Relaxed structures from a DFT study of these cases:
- an O dangling bond (backed by two Al) with added H near the interface of amorphous Al2O3 on monolayer WSe2
- an O dangling bond (backed by two Al) near the interface of amorphous Al2O3 on monolayer WSe2

They can include metastable forms and reference structures, such as a clean host or a free molecule. Learned potentials proposed many of the starting structures, and made any amorphous part.

A periodic cell (Al64H9O100Se32W16, charge -1), relaxed in r2SCAN+rVV10:
221
Lattice="13.1978 0 0 0 11.4296 0 0 0 19.3007" pbc="T T T"
Se 3.932 0.902 1.532
Se 7.245 0.912 1.533
Se 2.276 3.748 1.548
Se 5.587 3.747 1.542
Se 3.934 6.589 1.51
Se 7.248 6.598 1.52
Se 2.279 9.47 1.519
Se 5.586 9.474 1.5
Se 8.897 9.476 1.524
Se 12.182 9.481 1.544
Se 0.651 0.888 1.578
Se 10.543 0.914 1.565
Se 8.882 3.768 1.576
Se 12.17 3.791 1.614
Se 0.622 6.609 1.558
Se 10.537 6.624 1.572
W 0.644 2.807 3.24
W 3.932 2.802 3.212
W 7.234 2.804 3.223
W 10.525 2.812 3.246
W 2.295 5.654 3.204
W 5.589 5.661 3.196
W 8.881 5.672 3.229
W 0.638 8.524 3.204
W 3.939 8.503 3.163
W 7.23 8.514 3.17
W 10.536 8.53 3.217
W 2.303 11.366 3.21
W 5.588 11.376 3.186
W 8.881 11.376 3.205
W 12.192 11.374 3.227
W 12.178 5.681 3.256
Se 2.315 9.445 4.849
Se 5.573 9.461 4.831
Se 8.856 9.462 4.849
Se 0.656 0.89 4.88
Se 3.951 0.892 4.874
Se 7.226 0.889 4.874
Se 10.526 0.888 4.888
Se 2.297 3.761 4.896
Se 5.579 3.762 4.879
Se 8.868 3.763 4.905
Se 12.185 3.761 4.917
Se 0.656 6.622 4.877
Se 3.944 6.614 4.854
Se 7.221 6.633 4.867
Se 10.522 6.64 4.904
Se 12.191 9.473 4.887
H 1.445 7.56 7.039
H 1.697 11.159 7.163
H 9.564 6.203 7.442
O 12.341 0.522 7.673
H 7.454 8.428 7.736
O 6.975 9.277 7.767
O 9.73 10.179 7.773
O 1.478 10.479 7.814
O 1.41 2.134 7.877
O 9.469 5.364 7.899
O 1.355 7.567 8.004
Al 10.629 0.317 8.055
O 6.87 6.062 8.059
O 4.246 7.442 8.122
O 9.098 1.056 8.162
O 7.058 3.312 8.234
O 6.631 0.388 8.284
O 11.697 3.207 8.314
O 12.034 5.972 8.325
Al 8.041 10.8 8.343
O 4.285 1.86 8.352
Al 12.979 2.109 8.434
O 12.135 8.911 8.389
O 4.4 4.69 8.488
Al 5.338 8.863 8.5
Al 5.363 3.239 8.639
O 4.237 10.231 8.591
Al 13.004 10.508 8.608
Al 7.935 4.884 8.737
Al 12.89 7.337 8.742
Al 10.931 4.693 8.814
Al 5.401 6.239 8.893
Al 5.063 0.348 8.96
Al 8.214 2.234 9.042
Al 2.617 1.946 9.051
Al 2.76 7.253 9.055
Al 10.559 9.374 9.112
Al 2.455 10.206 9.361
O 9.318 3.577 9.464
O 11.344 10.983 9.658
O 5.986 7.936 9.818
O 2.352 5.765 9.87
O 9.702 8.122 9.898
O 2.703 0.413 9.989
O 0.733 10.024 10.038
O 8.376 10.427 10.078
O 13.153 1.663 10.201
Al 3.657 4.521 10.185
O 2.902 8.606 10.213
O 2.473 3.113 10.401
O 5.243 3.318 10.456
O 7.581 4.927 10.546
O 0.177 7.349 10.472
O 7.703 1.672 10.607
O 10.607 5.419 10.622
O 4.962 5.838 10.648
O 5.097 0.534 10.704
Al 11.935 0.684 11.146
Al 1.051 5.898 11.123
Al 8.508 8.913 11.149
Al 9.196 4.253 11.154
O 0.08 4.389 11.254
Al 10.62 7.16 11.294
Al 8.569 0.236 11.415
Al 13.178 9.12 11.373
Al 6.092 1.758 11.522
Al 0.919 2.703 11.497
Al 5.814 7.614 11.513
Al 3.5 0.533 11.638
O 10.221 0.945 11.637
Al 6.083 4.657 11.584
O 11.447 8.768 11.642
O 9.034 7.377 12.04
Al 2.998 8.578 12.011
O 6.876 8.969 12.003
O 10.452 3.459 12.188
Al 11.745 4.665 12.164
O 12.586 10.76 12.246
O 9.119 10.084 12.432
O 3.572 10.295 12.397
O 1.83 0.969 12.507
O 2.048 6.177 12.493
O 1.308 8.811 12.547
O 7.091 0.37 12.572
O 12.549 1.795 12.612
O 6.498 3.159 12.581
H 8.466 4.651 12.639
O 11.642 6.403 12.644
O 4.42 7.738 12.617
O 6.536 6.332 12.666
O 4.272 1.779 12.76
O 1.823 3.418 13.046
O 4.549 4.755 13.036
Al 10.852 9.966 13.042
Al 10.582 1.904 13.242
Al 8.093 6.944 13.395
Al 0.295 0.468 13.474
Al 7.26 9.878 13.571
Al 2.697 5.074 13.716
Al 2.772 1.933 13.848
O 8.765 2.352 13.838
O 12.261 4.234 13.827
Al 5.049 6.433 13.794
Al 5.297 3.217 13.933
O 10.809 0.06 14.033
Al 7.514 1.174 14.099
Al 3.916 10.39 14.126
Al 8.35 4.109 14.231
Al 11.828 6.998 14.279
O 11.013 8.639 14.329
Al 1.188 8.937 14.284
Al 0.538 3.527 14.361
O 7.78 8.351 14.38
O 8.779 5.866 14.543
O 5.556 10.062 14.615
O 0.493 10.513 14.701
O 0.924 1.827 14.838
O 3.596 6.193 14.826
O 2.886 9.086 14.842
O 7.915 11.045 14.794
O 3.285 0.452 14.864
O 6.095 1.801 14.945
O 3.689 3.196 14.916
O 6.635 4.263 14.867
O 0.237 7.601 14.93
O 11.069 2.273 14.994
O 1.457 4.876 15.034
Al 11.312 4.014 15.373
O 5.872 6.964 15.412
O 11.242 5.88 15.524
Al 10.647 0.613 15.735
O 9.437 4.027 15.891
Al 7.562 7.678 16.071
Al 10.568 8.914 16.065
O 12.87 3.586 16.272
Al 4.439 6.446 16.328
Al 9.542 5.926 16.381
Al 5.773 10.197 16.4
O 9.046 1.182 16.544
O 9.395 7.717 16.46
O 9.928 10.44 16.469
Al 0.198 10.531 16.531
Al 8.245 10.929 16.53
Al 3.208 0.533 16.636
O 12.244 0.465 16.556
Al 0.257 1.806 16.633
Al 6.641 4.705 16.575
Al 6.088 1.778 16.711
Al 3.65 3.493 16.677
Al 0.948 4.812 16.715
Al 0.196 7.772 16.75
Al 3.046 8.961 16.66
O 7.171 9.255 16.846
O 12.156 9.032 16.856
O 4.868 4.8 16.97
O 7.705 6.01 16.97
O 1.353 9.145 17.002
O 4.065 10.403 16.965
O 6.606 0.181 17.119
O 1.506 0.489 17.08
Al 8.991 2.796 17.119
O 4.331 1.88 17.155
O 7.174 3.1 17.294
O 2.098 3.671 17.384
O 3.792 7.618 17.355
O 0.454 6.263 17.483
O 10.319 5.493 17.983
H 11.201 5.871 18.064
H 11.796 2.432 18.35
O 10.3 2.956 18.268
H 10.423 3.959 18.33
O 12.791 2.163 18.388
H 0.049 2.877 18.855

A periodic cell (Al64H9O100Se32W16, charge -1), relaxed in r2SCAN+rVV10:
221
Lattice="13.1978 0 0 0 11.4296 0 0 0 19.3007" pbc="T T T"
Se 3.857 6.447 1.542
Se 5.511 9.329 1.539
Se 0.569 0.749 1.595
Se 3.858 0.758 1.563
Se 7.169 0.768 1.576
Se 10.463 0.775 1.596
Se 2.199 3.606 1.575
Se 5.513 3.604 1.578
Se 8.803 3.623 1.611
Se 12.088 3.649 1.648
Se 0.541 6.461 1.58
Se 7.17 6.456 1.558
Se 10.458 6.48 1.605
Se 2.201 9.323 1.551
Se 8.818 9.334 1.562
Se 12.103 9.335 1.572
W 3.854 2.659 3.242
W 2.211 5.514 3.232
W 5.509 5.519 3.23
W 0.557 8.371 3.231
W 3.862 8.356 3.198
W 7.155 8.37 3.211
W 10.459 8.385 3.249
W 2.222 11.224 3.234
W 5.509 11.231 3.224
W 8.807 11.231 3.245
W 0.566 2.664 3.265
W 7.158 2.663 3.263
W 10.447 2.671 3.28
W 8.804 5.528 3.265
W 12.103 5.54 3.287
W 12.117 11.232 3.252
Se 0.581 0.75 4.901
Se 7.15 0.745 4.912
Se 10.458 0.747 4.918
Se 3.866 0.75 4.904
Se 2.217 3.621 4.921
Se 5.497 3.62 4.913
Se 8.794 3.624 4.946
Se 12.112 3.621 4.949
Se 0.575 6.473 4.916
Se 3.86 6.468 4.889
Se 7.143 6.486 4.905
Se 10.449 6.496 4.935
Se 2.231 9.3 4.874
Se 5.494 9.313 4.868
Se 8.787 9.315 4.889
Se 12.116 9.329 4.913
H 1.542 8.048 7.103
H 1.747 11.236 7.197
H 9.565 6.29 7.536
O 12.378 0.57 7.683
H 7.506 8.645 7.689
O 6.985 9.461 7.798
O 9.762 10.209 7.814
O 1.536 10.526 7.821
O 1.435 2.147 7.876
O 9.508 5.422 7.943
O 1.419 7.668 7.984
Al 10.675 0.345 8.063
O 6.933 6.085 8.128
O 4.301 7.514 8.13
O 9.149 1.088 8.156
O 7.019 3.365 8.205
O 12.109 6.034 8.188
O 4.309 1.916 8.359
Al 13.005 2.164 8.445
O 11.743 3.28 8.357
O 12.188 8.966 8.388
Al 8.109 10.892 8.39
O 6.771 0.64 8.498
O 4.397 4.774 8.494
Al 5.378 8.926 8.534
O 4.326 10.326 8.607
Al 13.051 10.562 8.622
Al 5.35 3.326 8.651
Al 12.945 7.38 8.697
Al 11.005 4.798 8.825
Al 7.993 4.879 8.798
Al 5.446 6.294 8.909
Al 5.118 0.447 9.005
Al 8.092 2.184 8.969
Al 2.801 7.31 9.046
Al 2.638 1.992 9.058
Al 10.62 9.4 9.138
O 9.257 3.556 9.411
Al 2.5 10.263 9.381
O 11.391 11.022 9.665
O 2.343 5.828 9.843
O 6.046 7.992 9.832
O 9.675 8.188 9.88
O 2.749 0.467 10.005
O 0.779 10.076 10.051
O 8.366 10.527 10.128
O 13.188 1.693 10.208
Al 3.643 4.593 10.18
O 2.965 8.665 10.21
O 2.467 3.176 10.384
O 0.211 7.399 10.44
O 5.2 3.378 10.475
O 10.803 5.498 10.534
O 7.531 4.839 10.592
O 5.139 0.591 10.74
O 4.954 5.916 10.657
O 7.848 1.933 10.757
Al 11.975 0.702 11.15
Al 1.042 5.937 11.11
Al 8.885 3.716 11.183
Al 8.507 8.959 11.151
O 0.087 4.423 11.254
Al 10.613 7.162 11.257
Al 13.196 9.137 11.356
Al 8.604 0.281 11.482
Al 0.926 2.771 11.476
Al 5.824 7.652 11.525
Al 6.074 1.818 11.601
Al 6.033 4.708 11.617
O 11.45 8.797 11.593
Al 3.518 0.567 11.664
O 10.264 0.93 11.657
O 9.03 7.411 12.016
Al 3.017 8.615 12.012
O 6.875 9.017 12.017
O 10.423 3.417 12.096
Al 11.659 4.705 12.053
O 12.611 10.771 12.249
O 3.6 10.327 12.405
O 1.861 0.978 12.526
O 2.069 6.205 12.464
O 1.325 8.835 12.541
O 9.119 10.111 12.459
O 7.102 0.443 12.574
O 12.567 1.807 12.619
O 6.478 3.218 12.619
H 8.465 4.575 12.644
O 11.618 6.432 12.642
O 4.431 7.78 12.636
O 6.536 6.365 12.677
O 4.292 1.815 12.776
O 1.831 3.442 13.03
O 4.549 4.8 13.049
Al 10.868 9.988 13.032
Al 10.634 1.919 13.243
Al 8.115 6.951 13.379
Al 0.323 0.483 13.473
Al 7.269 9.873 13.594
Al 2.688 5.112 13.707
O 8.776 2.361 13.828
O 12.197 4.229 13.761
Al 5.048 6.477 13.814
Al 2.77 1.965 13.861
O 10.834 0.071 14.041
Al 5.299 3.263 13.977
Al 7.527 1.192 14.131
Al 3.927 10.414 14.139
Al 8.347 4.126 14.234
Al 0.499 3.557 14.305
Al 11.827 7.016 14.265
O 11.021 8.663 14.318
Al 1.196 8.962 14.278
O 7.789 8.349 14.381
O 8.792 5.877 14.532
O 5.566 10.079 14.628
O 0.511 10.54 14.704
O 0.935 1.866 14.826
O 3.587 6.215 14.842
O 2.893 9.112 14.848
O 7.918 11.054 14.799
O 3.305 0.483 14.873
O 3.689 3.228 14.929
O 6.635 4.291 14.896
O 0.239 7.63 14.92
O 6.106 1.829 14.968
O 11.07 2.287 14.996
O 1.414 4.913 14.985
Al 11.302 4.037 15.344
O 5.865 6.996 15.429
O 11.253 5.899 15.516
Al 10.656 0.632 15.738
O 9.437 4.043 15.89
Al 7.571 7.694 16.074
Al 10.576 8.939 16.053
O 12.858 3.614 16.242
Al 4.436 6.468 16.344
Al 9.556 5.945 16.375
Al 5.779 10.213 16.414
O 9.042 1.205 16.533
O 9.407 7.737 16.451
O 9.935 10.463 16.476
Al 0.207 10.562 16.531
Al 8.251 10.945 16.538
O 12.255 0.498 16.559
Al 3.219 0.558 16.643
Al 0.27 1.843 16.615
Al 6.649 4.727 16.603
Al 6.096 1.8 16.734
Al 3.652 3.52 16.691
Al 0.932 4.843 16.675
Al 0.198 7.801 16.74
Al 3.048 8.985 16.667
O 12.162 9.064 16.846
O 7.183 9.275 16.848
O 4.872 4.824 16.99
O 7.717 6.035 16.972
O 1.356 9.173 17.006
O 4.071 10.425 16.973
O 6.612 0.198 17.13
O 1.516 0.52 17.072
Al 9.002 2.815 17.125
O 4.336 1.908 17.171
O 7.184 3.121 17.318
O 2.085 3.707 17.355
O 3.793 7.644 17.37
O 0.458 6.29 17.465
O 10.328 5.51 17.974
H 11.213 5.883 18.055
O 10.309 2.966 18.277
H 10.433 3.967 18.337
O 12.841 2.203 18.381
H 11.848 2.462 18.36
H 0.11 2.912 18.844

A periodic cell (Al64H9O100Se32W16, charge -1), relaxed in r2SCAN+rVV10:
221
Lattice="13.1978 0 0 0 11.4296 0 0 0 19.3007" pbc="T T T"
Se 10.343 0.782 1.352
Se 3.701 0.787 1.499
Se 7.03 0.759 1.544
Se 2.038 3.633 1.535
Se 5.363 3.621 1.521
Se 0.392 6.504 1.529
Se 3.695 6.468 1.509
Se 7.011 6.475 1.487
Se 2.05 9.347 1.516
Se 5.337 9.343 1.495
Se 11.956 9.392 1.549
Se 0.409 0.745 1.594
Se 8.683 3.643 1.563
Se 11.9 3.674 1.634
Se 10.305 6.558 1.596
Se 8.642 9.415 1.552
W 10.28 2.521 3.21
W 0.41 2.691 3.222
W 3.704 2.677 3.194
W 7.008 2.685 3.194
W 2.043 5.541 3.193
W 5.368 5.536 3.178
W 8.649 5.593 3.209
W 11.96 5.621 3.244
W 0.426 8.393 3.2
W 3.7 8.378 3.167
W 6.95 8.363 3.162
W 10.301 8.447 3.213
W 2.113 11.235 3.204
W 5.306 11.233 3.179
W 11.842 11.323 3.208
W 8.82 11.381 3.187
Se 0.421 0.765 4.844
Se 7.008 0.757 4.833
Se 3.708 6.476 4.842
Se 5.334 9.332 4.834
Se 8.602 9.395 4.807
Se 3.725 0.789 4.887
Se 2.059 3.641 4.872
Se 5.363 3.633 4.857
Se 8.662 3.646 4.86
Se 11.92 3.646 4.865
Se 0.427 6.507 4.897
Se 6.988 6.501 4.866
Se 10.285 6.558 4.884
Se 2.079 9.321 4.856
Se 11.964 9.382 4.866
Se 10.342 0.781 5.025
H 1.48 8.133 7.079
H 1.718 11.22 7.146
H 9.587 6.208 7.323
Al 10.571 0.459 7.429
H 7.518 8.692 7.475
O 12.289 0.603 7.815
O 7.017 9.468 7.777
O 9.768 10.288 7.752
O 9.508 5.467 7.933
O 1.518 10.613 7.871
O 1.389 2.181 7.978
O 1.39 7.728 7.959
O 6.9 6.124 8.072
O 4.298 7.528 8.071
O 9.205 1.154 8.215
O 7.111 3.397 8.283
O 12.088 6.088 8.325
O 12.205 9.046 8.301
O 6.742 0.569 8.423
O 4.339 1.931 8.39
Al 8.126 10.937 8.392
Al 12.957 2.165 8.532
O 11.737 3.325 8.472
O 4.437 4.74 8.513
Al 5.401 8.946 8.458
O 4.318 10.326 8.615
Al 5.422 3.301 8.677
Al 7.97 4.963 8.739
Al 12.92 7.481 8.678
Al 13.04 10.611 8.704
Al 10.986 4.834 8.806
Al 5.421 6.318 8.859
Al 5.139 0.436 9.003
Al 2.796 7.376 8.969
Al 2.672 2.005 9.055
Al 8.277 2.313 9.072
Al 10.67 9.572 9.078
Al 2.531 10.304 9.375
O 9.307 3.735 9.543
O 2.314 5.894 9.766
O 6.004 8.009 9.799
O 9.942 8.282 9.942
O 11.589 10.87 9.903
O 2.791 0.503 10.043
Al 3.612 4.679 10.136
O 0.859 10.069 10.083
O 8.461 10.48 10.12
O 2.991 8.667 10.194
O 13.194 1.752 10.334
O 2.535 3.228 10.381
O 5.383 3.35 10.507
O 0.103 7.445 10.467
O 7.583 5.111 10.601
O 4.938 5.918 10.628
O 7.856 1.741 10.669
O 10.699 5.531 10.663
O 5.191 0.608 10.751
Al 1.047 6.013 11.058
Al 8.627 8.949 11.124
Al 12.058 0.614 11.222
H 10.576 2.746 11.245
O 0.113 4.472 11.231
Al 9.186 4.567 11.176
Al 10.812 7.288 11.302
Al 1.027 2.855 11.428
Al 0.048 9.228 11.429
Al 8.639 0.269 11.463
Al 6.249 1.804 11.539
Al 5.819 7.638 11.477
Al 6.043 4.724 11.569
Al 3.611 0.582 11.681
O 10.328 0.915 11.725
O 11.569 8.812 11.905
O 10.478 3.406 11.956
O 9.158 7.413 11.964
Al 3.069 8.655 11.981
O 6.981 8.892 12.017
Al 11.788 4.749 12.125
O 12.773 10.797 12.343
O 2.109 6.143 12.397
O 3.692 10.327 12.409
O 9.151 10.055 12.512
O 7.153 0.408 12.577
O 1.963 0.947 12.58
O 6.695 3.275 12.637
O 6.501 6.323 12.631
O 4.45 7.769 12.62
O 1.399 8.808 12.569
O 11.738 6.441 12.691
O 12.533 1.753 12.797
O 4.379 1.871 12.803
O 1.825 3.412 13.014
O 4.581 4.737 12.995
O 8.844 5.044 13.037
Al 8.163 6.705 13.139
Al 10.863 9.912 13.19
Al 10.699 1.691 13.397
Al 0.44 0.47 13.534
Al 7.426 9.616 13.612
Al 2.674 5.066 13.666
O 8.846 2.163 13.757
O 12.154 4.167 13.762
Al 5.045 6.441 13.785
Al 2.816 1.926 13.901
Al 5.285 3.188 13.894
Al 8.071 3.741 13.939
Al 4.021 10.341 14.144
Al 7.621 0.96 14.173
O 10.829 11.413 14.176
Al 0.475 3.483 14.311
Al 11.856 7.053 14.327
O 7.964 7.977 14.349
Al 1.256 8.942 14.31
O 10.987 8.636 14.49
O 5.656 9.919 14.621
O 6.623 4.3 14.837
O 3.595 6.15 14.801
O 0.591 10.521 14.766
O 8.013 10.809 14.81
O 3.43 0.428 14.881
O 1.053 1.844 14.866
O 6.243 1.789 14.927
O 3.733 3.19 14.918
O 1.399 4.878 14.933
O 2.958 9.068 14.866
O 0.262 7.634 14.965
O 11.02 2.246 15.087
Al 11.245 4.006 15.331
O 5.87 6.945 15.421
O 11.127 5.886 15.457
O 9.377 4.131 15.784
Al 10.727 0.598 15.884
Al 7.6 7.607 16.084
O 12.845 3.6 16.177
Al 10.629 8.91 16.241
Al 4.431 6.404 16.315
O 8.974 1.157 16.387
Al 5.829 10.105 16.408
O 12.372 0.529 16.605
Al 6.653 4.663 16.551
Al 0.938 4.784 16.63
Al 9.662 5.897 16.622
O 9.454 7.671 16.58
Al 0.306 10.575 16.596
Al 8.291 10.863 16.576
Al 3.312 0.485 16.658
Al 6.159 1.73 16.704
Al 0.463 1.894 16.705
Al 3.673 3.432 16.678
Al 3.105 8.934 16.69
O 9.993 10.45 16.666
O 7.79 5.951 16.826
Al 0.282 7.789 16.807
O 7.242 9.179 16.827
O 12.236 9.039 16.948
Al 9.009 2.791 16.97
O 4.874 4.762 16.959
O 1.429 9.158 17.036
O 4.149 10.352 16.978
O 6.647 0.111 17.08
O 1.623 0.478 17.104
O 4.411 1.853 17.143
O 7.209 3.086 17.245
O 2.02 3.476 17.2
O 0.615 6.25 17.425
O 3.829 7.572 17.36
O 10.354 2.796 18.067
O 10.436 5.322 18.062
H 11.93 2.381 18.338
H 10.499 3.747 18.321
O 12.932 2.25 18.39
H 10.544 5.912 18.817
H 0.094 2.905 19.006

A periodic cell (Al64H9O100Se32W16, charge +1), relaxed in HSE06+D3(BJ):
221
Lattice="13.1978 0 0 0 11.4296 0 0 0 19.3007" pbc="T T T"
Se 0.687 0.848 1.644
Se 3.978 0.858 1.6
Se 7.291 0.864 1.611
Se 10.584 0.867 1.647
Se 2.322 3.703 1.614
Se 5.635 3.7 1.613
Se 3.98 6.545 1.579
Se 0.664 6.565 1.63
Se 7.293 6.553 1.596
Se 2.321 9.428 1.588
Se 5.631 9.429 1.575
Se 8.941 9.434 1.605
Se 12.223 9.441 1.62
Se 8.929 3.719 1.651
Se 12.214 3.744 1.688
Se 10.582 6.586 1.657
W 3.981 8.458 3.219
W 7.274 8.469 3.233
W 5.63 11.331 3.246
W 0.691 2.763 3.296
W 3.977 2.757 3.265
W 7.278 2.757 3.283
W 10.569 2.765 3.31
W 2.341 5.609 3.257
W 5.632 5.614 3.251
W 8.925 5.624 3.289
W 12.224 5.636 3.316
W 0.682 8.483 3.26
W 10.579 8.49 3.283
W 2.346 11.325 3.26
W 8.923 11.329 3.274
W 12.235 11.332 3.292
Se 0.706 0.848 4.922
Se 3.992 0.848 4.913
Se 7.265 0.844 4.921
Se 10.568 0.844 4.941
Se 2.345 3.718 4.935
Se 5.62 3.717 4.92
Se 0.709 6.58 4.915
Se 3.988 6.569 4.894
Se 7.262 6.585 4.909
Se 10.565 6.596 4.947
Se 2.36 9.406 4.887
Se 5.611 9.413 4.873
Se 8.898 9.413 4.902
Se 12.24 9.429 4.932
Se 8.91 3.717 4.951
Se 12.234 3.716 4.959
H 1.37 7.468 7.029
H 1.744 11.036 7.065
H 9.54 6.209 7.367
O 12.362 0.629 7.736
H 7.446 8.609 7.679
O 6.957 9.433 7.809
O 9.716 10.32 7.789
O 1.496 10.54 7.849
O 9.44 5.446 7.936
O 1.381 2.298 7.967
O 1.309 7.615 7.985
Al 10.643 0.442 8.066
O 6.838 6.156 8.091
O 4.218 7.541 8.111
O 9.129 1.186 8.259
O 7.052 3.422 8.306
O 6.658 0.551 8.371
O 4.288 1.955 8.393
O 12.01 6.039 8.358
O 12.137 9.004 8.37
Al 8.045 10.937 8.391
Al 12.965 2.206 8.515
O 11.633 3.25 8.462
O 4.383 4.763 8.524
Al 5.321 8.959 8.495
O 4.248 10.34 8.627
Al 13.019 10.584 8.606
Al 5.361 3.326 8.691
Al 12.858 7.418 8.732
Al 10.9 4.78 8.827
Al 7.899 4.993 8.767
Al 5.357 6.336 8.883
Al 5.074 0.45 8.995
Al 2.724 7.357 9.023
Al 2.626 2.036 9.068
Al 8.21 2.352 9.106
Al 10.573 9.486 9.07
Al 2.464 10.311 9.38
O 9.256 3.752 9.575
O 11.363 11.052 9.684
O 2.301 5.876 9.848
O 5.934 8.027 9.821
O 9.795 8.242 9.925
O 2.709 0.513 10.023
O 0.731 10.119 10.054
O 8.366 10.491 10.12
Al 3.598 4.653 10.175
O 2.879 8.692 10.204
O 13.146 1.769 10.306
O 2.491 3.218 10.419
O 5.28 3.397 10.516
O 0.098 7.436 10.484
O 7.522 5.119 10.615
O 4.894 5.941 10.643
O 5.102 0.642 10.738
O 7.752 1.754 10.668
O 10.633 5.535 10.682
Al 1.016 5.999 11.11
Al 8.532 8.967 11.137
Al 11.982 0.677 11.189
Al 9.123 4.598 11.205
H 10.479 2.76 11.293
O 0.064 4.468 11.257
Al 10.706 7.286 11.309
Al 13.19 9.212 11.397
Al 8.55 0.28 11.457
Al 6.157 1.811 11.548
Al 0.981 2.831 11.464
Al 5.745 7.648 11.491
Al 5.977 4.753 11.582
Al 3.525 0.617 11.664
O 10.245 0.958 11.677
O 11.477 8.85 11.772
O 10.407 3.431 11.993
O 9.08 7.439 11.989
Al 2.997 8.679 11.994
O 6.904 8.908 12.03
Al 11.74 4.765 12.138
O 12.65 10.812 12.278
O 3.596 10.366 12.399
O 1.854 1.023 12.531
O 2.024 6.19 12.472
O 9.09 10.092 12.483
O 7.063 0.431 12.562
O 6.606 3.288 12.625
O 6.429 6.343 12.643
O 4.379 7.794 12.625
O 1.32 8.85 12.553
O 12.448 1.77 12.742
O 11.673 6.47 12.68
O 4.295 1.893 12.795
O 1.763 3.451 13.047
O 4.514 4.76 13.001
O 8.756 5.064 13.043
Al 10.811 9.948 13.12
Al 8.083 6.729 13.156
Al 10.621 1.726 13.371
Al 0.34 0.494 13.493
Al 7.322 9.628 13.626
Al 2.609 5.095 13.705
O 8.762 2.182 13.756
O 12.104 4.191 13.777
Al 4.978 6.456 13.794
Al 2.732 1.964 13.884
Al 5.195 3.211 13.892
Al 7.954 3.741 13.875
O 10.758 0.014 14.12
Al 7.527 0.984 14.149
Al 3.94 10.379 14.128
Al 0.425 3.531 14.339
Al 11.8 7.065 14.315
Al 1.182 8.964 14.29
O 7.884 8.007 14.351
O 10.95 8.664 14.417
O 5.573 9.951 14.604
O 0.502 10.542 14.713
O 3.328 0.462 14.848
O 0.941 1.86 14.842
O 6.567 4.315 14.825
O 3.55 6.166 14.823
O 2.881 9.099 14.835
O 7.926 10.843 14.787
O 6.159 1.816 14.907
O 3.653 3.216 14.921
O 0.203 7.65 14.944
O 1.335 4.915 14.974
O 10.958 2.263 15.067
Al 11.182 4.027 15.336
O 5.83 6.944 15.432
O 11.089 5.913 15.465
Al 10.629 0.597 15.827
O 9.372 4.159 15.862
Al 7.552 7.623 16.087
O 12.791 3.601 16.202
Al 10.559 8.929 16.164
Al 4.393 6.422 16.329
O 8.926 1.171 16.4
Al 5.755 10.138 16.386
Al 6.619 4.688 16.533
O 9.402 7.687 16.532
Al 0.216 10.568 16.541
Al 8.213 10.883 16.546
Al 3.216 0.522 16.62
O 12.26 0.5 16.562
Al 0.292 1.85 16.647
O 9.908 10.453 16.602
Al 6.081 1.759 16.68
Al 3.622 3.481 16.683
Al 0.874 4.814 16.666
Al 9.636 5.917 16.657
Al 3.033 8.958 16.651
Al 0.194 7.806 16.77
O 7.167 9.207 16.808
O 7.759 5.967 16.855
O 12.159 9.063 16.896
O 4.064 10.387 16.938
Al 8.953 2.803 16.98
O 4.849 4.786 16.964
O 1.351 9.165 16.997
O 6.576 0.141 17.061
O 1.519 0.502 17.061
O 4.331 1.875 17.124
O 7.149 3.097 17.228
O 2.02 3.631 17.287
O 3.751 7.602 17.337
O 0.383 6.26 17.44
O 10.453 5.432 18.128
O 10.226 2.837 18.169
H 11.344 5.774 18.232
H 11.813 2.36 18.342
O 12.805 2.184 18.38
H 10.397 3.79 18.366
H 13.195 2.864 18.94
